Relaxed crystal structures

LaAgMgSe3 (P63/mmc), relaxed in r2SCAN+rVV10:
{"group": "P6_3/mmc", "cell": {"a": 4.813, "c": 15.115}, "sites": [["Ag", "2c", "1/3", "2/3", 0.25], ["La", "2a", 0, 0, 0], ["Mg", "2d", "1/3", "2/3", 0.75], ["Se", "2b", 0, 0, 0.25], ["Se", "4f", "1/3", "2/3", 0.5827]]}

LaAgMgSe3 (Cmcm), relaxed in r2SCAN+rVV10:
{"group": "Cmcm", "cell": {"a": 4.147, "b": 13.426, "c": 9.936}, "sites": [["Ag", "4c", 0, 0.4794, 0.25], ["La", "4c", 0, 0.7578, 0.25], ["Mg", "4a", 0, 0, 0], ["Se", "4c", 0, 0.0941, 0.25], ["Se", "8f", 0, 0.3544, 0.0514]]}

LaAgMgSe3 (Pnma), relaxed in r2SCAN+rVV10:
{"group": "Pnma", "cell": {"a": 9.39, "b": 4.246, "c": 14.487}, "sites": [["La", "4c", 0.2631, 0.25, 0.4907], ["Ag", "4c", 0.0175, 0.25, 0.6989], ["Mg", "4c", 0.2457, 0.25, 0.2192], ["Se", "4c", 0.0651, 0.25, 0.0921], ["Se", "4c", 0.438, 0.25, 0.0865], ["Se", "4c", 0.2348, 0.25, 0.8233]]}

LaAgMgSe3 (C2/m), relaxed in r2SCAN+rVV10:
{"group": "C2/m", "cell": {"a": 17.41, "b": 4.08, "c": 8.293, "beta": 103.53}, "sites": [["La", "4i", 0.1373, 0, 0.5706], ["Mg", "4i", 0.1663, 0, 0.0756], ["Ag", "4i", 0.5183, 0, 0.2022], ["Se", "4i", 0.3248, 0, 0.1465], ["Se", "4i", 0.3182, 0, 0.6725], ["Se", "2a", 0, 0, 0], ["Se", "2d", 0, 0.5, 0.5]]}

LaAgMgSe3 (R3m), relaxed in r2SCAN+rVV10:
{"group": "R3m", "cell": {"a": 4.333, "c": 30.553}, "sites": [["La", "3a", 0, 0, 0.7216], ["Mg", "3a", 0, 0, 0.5261], ["Ag", "3a", 0, 0, 0.2983], ["Se", "3a", 0, 0, -0.0009], ["Se", "3a", 0, 0, 0.4401], ["Se", "3a", 0, 0, 0.2137]]}

LaAgMgSe3 (Pmmn), relaxed in r2SCAN+rVV10:
{"group": "Pmmn", "origin": 1, "cell": {"a": 4.088, "b": 4.38, "c": 17.621}, "sites": [["La", "2a", 0, 0, 0.1082], ["Mg", "2a", 0, 0, 0.6866], ["Ag", "2a", 0, 0, 0.4827], ["Se", "2a", 0, 0, 0.9328], ["Se", "2b", 0, 0.5, 0.7656], ["Se", "2b", 0, 0.5, 0.4003]]}

LaAgMgSe3 (P-1), relaxed in r2SCAN+rVV10:
{"group": "P-1", "cell": {"a": 8.154, "b": 8.992, "c": 8.983, "alpha": 74.36, "beta": 62.94, "gamma": 76.9}, "sites": [["Ag", "2i", 0.0104, 0.0294, 0.3133], ["Ag", "2i", 0.3444, 0.9534, 0.6849], ["La", "2i", 0.0289, 0.7268, 0.0784], ["La", "2i", 0.4717, 0.2652, 0.9239], ["Mg", "2i", 0.2114, 0.335, 0.4058], ["Mg", "2i", 0.2917, 0.6454, 0.5889], ["Se", "2i", 0.07, 0.3643, 0.169], ["Se", "2i", 0.1579, 0.6502, 0.3599], ["Se", "2i", 0.2457, 0.9991, 0.9982], ["Se", "2i", 0.2886, 0.0236, 0.4098], ["Se", "2i", 0.3471, 0.3395, 0.6377], ["Se", "2i", 0.4216, 0.6292, 0.8351]]}

LaAgMgSe3 (Pnma), relaxed in r2SCAN+rVV10:
{"group": "Pnma", "cell": {"a": 17.263, "b": 4.051, "c": 8.143}, "sites": [["La", "4c", 0.1162, 0.25, 0.6256], ["Mg", "4c", 0.0783, 0.25, 0.1167], ["Ag", "4c", 0.2187, 0.75, 0.3249], ["Se", "4c", 0.0766, 0.75, 0.8905], ["Se", "4c", 0.065, 0.75, 0.3625], ["Se", "4c", 0.2431, 0.25, 0.1281]]}

LaAgMgSe3 (Amm2), relaxed in r2SCAN+rVV10:
{"group": "Amm2", "cell": {"a": 4.183, "b": 4.219, "c": 200.619}, "sites": [["Ag", "2a", 0, 0, 0], ["Ag", "2a", 0, 0, 0.0193], ["Ag", "2a", 0, 0, 0.0385], ["Ag", "2a", 0, 0, 0.4901], ["Ag", "2a", 0, 0, 0.5097], ["Ag", "2a", 0, 0, 0.529], ["Ag", "2b", 0.5, 0, 0.0097], ["Ag", "2b", 0.5, 0, 0.029], ["Ag", "2b", 0.5, 0, 0.5], ["Ag", "2b", 0.5, 0, 0.5194], ["Ag", "2b", 0.5, 0, 0.539], ["Ag", "2b", 0.5, 0, 0.9904], ["La", "2a", 0, 0, 0.2357], ["La", "2a", 0, 0, 0.2788], ["La", "2a", 0, 0, 0.322], ["La", "2a", 0, 0, 0.3651], ["La", "2a", 0, 0, 0.4082], ["La", "2a", 0, 0, 0.4511], ["La", "2b", 0.5, 0, 0.7551], ["La", "2b", 0.5, 0, 0.7982], ["La", "2b", 0.5, 0, 0.8414], ["La", "2b", 0.5, 0, 0.8845], ["La", "2b", 0.5, 0, 0.9276], ["La", "2b", 0.5, 0, 0.9704], ["Mg", "2a", 0, 0, 0.0555], ["Mg", "2a", 0, 0, 0.0849], ["Mg", "2a", 0, 0, 0.1143], ["Mg", "2a", 0, 0, 0.1438], ["Mg", "2a", 0, 0, 0.1732], ["Mg", "2a", 0, 0, 0.2027], ["Mg", "2b", 0.5, 0, 0.5702], ["Mg", "2b", 0.5, 0, 0.5996], ["Mg", "2b", 0.5, 0, 0.6291], ["Mg", "2b", 0.5, 0, 0.6585], ["Mg", "2b", 0.5, 0, 0.688], ["Mg", "2b", 0.5, 0, 0.7174], ["Se", "2a", 0, 0, 0.2512], ["Se", "2a", 0, 0, 0.2943], ["Se", "2a", 0, 0, 0.3374], ["Se", "2a", 0, 0, 0.3806], ["Se", "2a", 0, 0, 0.4237], ["Se", "2a", 0, 0, 0.4668], ["Se", "2a", 0, 0, 0.5627], ["Se", "2a", 0, 0, 0.5922], ["Se", "2a", 0, 0, 0.6216], ["Se", "2a", 0, 0, 0.6511], ["Se", "2a", 0, 0, 0.6805], ["Se", "2a", 0, 0, 0.71], ["Se", "2a", 0, 0, 0.767], ["Se", "2a", 0, 0, 0.8101], ["Se", "2a", 0, 0, 0.8532], ["Se", "2a", 0, 0, 0.8964], ["Se", "2a", 0, 0, 0.9395], ["Se", "2a", 0, 0, 0.9815], ["Se", "2b", 0.5, 0, 0.0479], ["Se", "2b", 0.5, 0, 0.0774], ["Se", "2b", 0.5, 0, 0.1069], ["Se", "2b", 0.5, 0, 0.1363], ["Se", "2b", 0.5, 0, 0.1658], ["Se", "2b", 0.5, 0, 0.1953], ["Se", "2b", 0.5, 0, 0.2248], ["Se", "2b", 0.5, 0, 0.267], ["Se", "2b", 0.5, 0, 0.3101], ["Se", "2b", 0.5, 0, 0.3532], ["Se", "2b", 0.5, 0, 0.3964], ["Se", "2b", 0.5, 0, 0.4395], ["Se", "2b", 0.5, 0, 0.7396], ["Se", "2b", 0.5, 0, 0.7827], ["Se", "2b", 0.5, 0, 0.8259], ["Se", "2b", 0.5, 0, 0.869], ["Se", "2b", 0.5, 0, 0.9121], ["Se", "2b", 0.5, 0, 0.9552]]}

LaSe2 (P4/nmm), no spin, relaxed in r2SCAN+rVV10:
{"group": "P4/nmm", "origin": 1, "cell": {"a": 4.211, "c": 8.645}, "sites": [["La", "2c", 0, 0.5, 0.2753], ["Se", "2c", 0, 0.5, 0.6344], ["Se", "2a", 0, 0, 0]]}

LaAgMgSe3 (Pc), relaxed in r2SCAN+rVV10:
{"group": "Pc", "cell": {"a": 50.606, "b": 4.257, "c": 8.36, "beta": 90.01}, "sites": [["Se", "2a", 0, 0.4991, 0], ["La", "2a", 0.0435, 0.5004, 0.2499], ["Se", "2a", 0.0581, -0.0008, -0.0002], ["Se", "2a", 0.104, 0.5056, 0.2498], ["La", "2a", 0.1195, -0.0238, -0.0021], ["Se", "2a", 0.1667, 0.0695, 0.2418], ["Se", "2a", 0.166, 0.4314, 0.008], ["La", "2a", 0.2135, 0.5242, 0.2519], ["Se", "2a", 0.2288, -0.0063, -0.0002], ["Se", "2a", 0.2745, 0.5064, 0.2497], ["La", "2a", 0.2899, -0.0246, -0.0024], ["Se", "2a", 0.3373, 0.0693, 0.2414], ["Se", "2a", 0.3366, 0.4307, 0.0078], ["La", "2a", 0.384, 0.5236, 0.2516], ["Se", "2a", 0.3994, -0.0056, -0.0003], ["Se", "2a", 0.4453, 0.5007, 0.2497], ["La", "2a", 0.4603, -0.0004, -0.0005], ["Se", "2a", 0.5039, 0.0009, 0.2495], ["Mg", "2a", 0.5326, 0.5008, 0.2496], ["Se", "2a", 0.5622, 0.5, -0.0004], ["Mg", "2a", 0.5907, 0, -0.0004], ["Se", "2a", 0.6202, -0.0001, 0.2496], ["Mg", "2a", 0.6487, 0.5, 0.2496], ["Se", "2a", 0.6782, 0.5, -0.0004], ["Mg", "2a", 0.7067, 0, -0.0004], ["Se", "2a", 0.7362, 0, 0.2497], ["Mg", "2a", 0.7647, 0.5, 0.2497], ["Se", "2a", 0.7943, 0.5001, -0.0003], ["Mg", "2a", 0.8226, 0.0001, -0.0002], ["Se", "2a", 0.8526, -0.0004, 0.2498], ["Ag", "2a", 0.8896, -0.0001, 0.0007], ["Ag", "2a", 0.8873, 0.4998, 0.2509], ["Ag", "2a", 0.927, -0.0001, 0.2508], ["Ag", "2a", 0.927, 0.4999, 0.0008], ["Ag", "2a", 0.9663, -0.0004, 0.001], ["Ag", "2a", 0.9651, 0.4999, 0.2506]]}

LaAgMgSe3 (Pnma), relaxed in r2SCAN+rVV10:
{"group": "Pnma", "cell": {"a": 13.343, "b": 4.072, "c": 10.238}, "sites": [["La", "4c", 0.2342, 0.25, 0.4387], ["Mg", "4c", 0.0166, 0.25, 0.1602], ["Ag", "4c", 0.9978, 0.75, 0.4052], ["Se", "4c", 0.8975, 0.75, 0.0691], ["Se", "4c", 0.1489, 0.75, 0.24], ["Se", "4c", 0.8692, 0.25, 0.3755]]}

LaAgMgSe3 (Pnma), relaxed in r2SCAN:
{"group": "Pnma", "cell": {"a": 13.427, "b": 4.079, "c": 10.346}, "sites": [["La", "4c", 0.2335, 0.25, 0.438], ["Mg", "4c", 0.017, 0.25, 0.1587], ["Ag", "4c", 0.9973, 0.75, 0.4054], ["Se", "4c", 0.8971, 0.75, 0.069], ["Se", "4c", 0.1473, 0.75, 0.2411], ["Se", "4c", 0.869, 0.25, 0.3776]]}

LaAgMgSe3 (Pc), relaxed in r2SCAN:
{"group": "Pc", "cell": {"a": 50.791, "b": 4.282, "c": 8.401, "beta": 90.03}, "sites": [["Se", "2a", 0, 0.4991, 0], ["La", "2a", 0.0436, 0.5006, 0.2501], ["Se", "2a", 0.0582, -0.0009, 0], ["Se", "2a", 0.1041, 0.5061, 0.2502], ["La", "2a", 0.1196, -0.0251, -0.0019], ["Se", "2a", 0.1669, 0.0725, 0.2412], ["Se", "2a", 0.1662, 0.4287, 0.0085], ["La", "2a", 0.2138, 0.5256, 0.2516], ["Se", "2a", 0.2291, -0.0069, -0.0008], ["Se", "2a", 0.2748, 0.507, 0.2493], ["La", "2a", 0.2903, -0.0259, -0.0031], ["Se", "2a", 0.3378, 0.072, 0.24], ["Se", "2a", 0.337, 0.4282, 0.0073], ["La", "2a", 0.3845, 0.5248, 0.2504], ["Se", "2a", 0.3999, -0.0061, -0.0018], ["Se", "2a", 0.4458, 0.5009, 0.2484], ["La", "2a", 0.4608, -0.0005, -0.0017], ["Se", "2a", 0.5044, 0.0009, 0.2485], ["Mg", "2a", 0.533, 0.5008, 0.2487], ["Se", "2a", 0.5625, 0.5, -0.0013], ["Mg", "2a", 0.5909, 0, -0.0012], ["Se", "2a", 0.6204, 0, 0.2489], ["Mg", "2a", 0.6487, 0.5, 0.249], ["Se", "2a", 0.6782, 0.5, -0.0009], ["Mg", "2a", 0.7066, 0, -0.0009], ["Se", "2a", 0.736, 0, 0.2492], ["Mg", "2a", 0.7644, 0.5, 0.2493], ["Se", "2a", 0.7939, 0.5001, -0.0006], ["Mg", "2a", 0.8222, 0.0001, -0.0005], ["Se", "2a", 0.8522, 0, 0.2496], ["Ag", "2a", 0.8893, 0, -0.0001], ["Ag", "2a", 0.8868, 0.5, 0.25], ["Ag", "2a", 0.9268, 0, 0.25], ["Ag", "2a", 0.9267, 0.4999, 0], ["Ag", "2a", 0.9662, -0.0004, 0.0002], ["Ag", "2a", 0.9649, 0.4999, 0.25]]}

LaAgMgSe3 (C2/m), relaxed in r2SCAN+rVV10:
{"group": "C2/m", "cell": {"a": 13.211, "b": 4.071, "c": 21.448, "beta": 100.41}, "sites": [["Ag", "4i", 0.066, 0, 0.6821], ["Ag", "4i", 0.2998, 0, 0.2499], ["La", "4i", 0.2809, 0, 0.6037], ["La", "4i", 0.4709, 0, 0.817], ["Mg", "2a", 0, 0, 0], ["Mg", "2d", 0, 0.5, 0.5], ["Mg", "4i", 0.2524, 0, 0.9299], ["Se", "4i", 0.1224, 0, 0.2899], ["Se", "4i", 0.1257, 0, 0.109], ["Se", "4i", 0.1289, 0, 0.4738], ["Se", "4i", 0.139, 0, 0.8133], ["Se", "4i", 0.3767, 0, 0.0433], ["Se", "4i", 0.3877, 0, 0.3855]]}

La2Ag2MgSe5 (C2/m), relaxed in r2SCAN+rVV10:
{"group": "C2/m", "cell": {"a": 13.314, "b": 4.101, "c": 10.175, "beta": 119.08}, "sites": [["Mg", "2a", 0, 0, 0], ["La", "4i", 0.8419, 0, 0.2463], ["Ag", "4i", 0.662, 0, 0.4191], ["Se", "4i", 0.3869, 0, 0.0636], ["Se", "4i", 0.18, 0, 0.2679], ["Se", "2d", 0, 0.5, 0.5]]}

LaAgMgSe3 (C2/m), relaxed in r2SCAN:
{"group": "C2/m", "cell": {"a": 13.311, "b": 4.086, "c": 21.543, "beta": 100.48}, "sites": [["Ag", "4i", 0.0648, 0, 0.6815], ["Ag", "4i", 0.3003, 0, 0.2502], ["La", "4i", 0.2805, 0, 0.6034], ["La", "4i", 0.4716, 0, 0.8176], ["Mg", "2a", 0, 0, 0], ["Mg", "2d", 0, 0.5, 0.5], ["Mg", "4i", 0.252, 0, 0.9297], ["Se", "4i", 0.1225, 0, 0.2895], ["Se", "4i", 0.1248, 0, 0.1088], ["Se", "4i", 0.1289, 0, 0.4736], ["Se", "4i", 0.1387, 0, 0.8131], ["Se", "4i", 0.3758, 0, 0.0429], ["Se", "4i", 0.3869, 0, 0.3856]]}
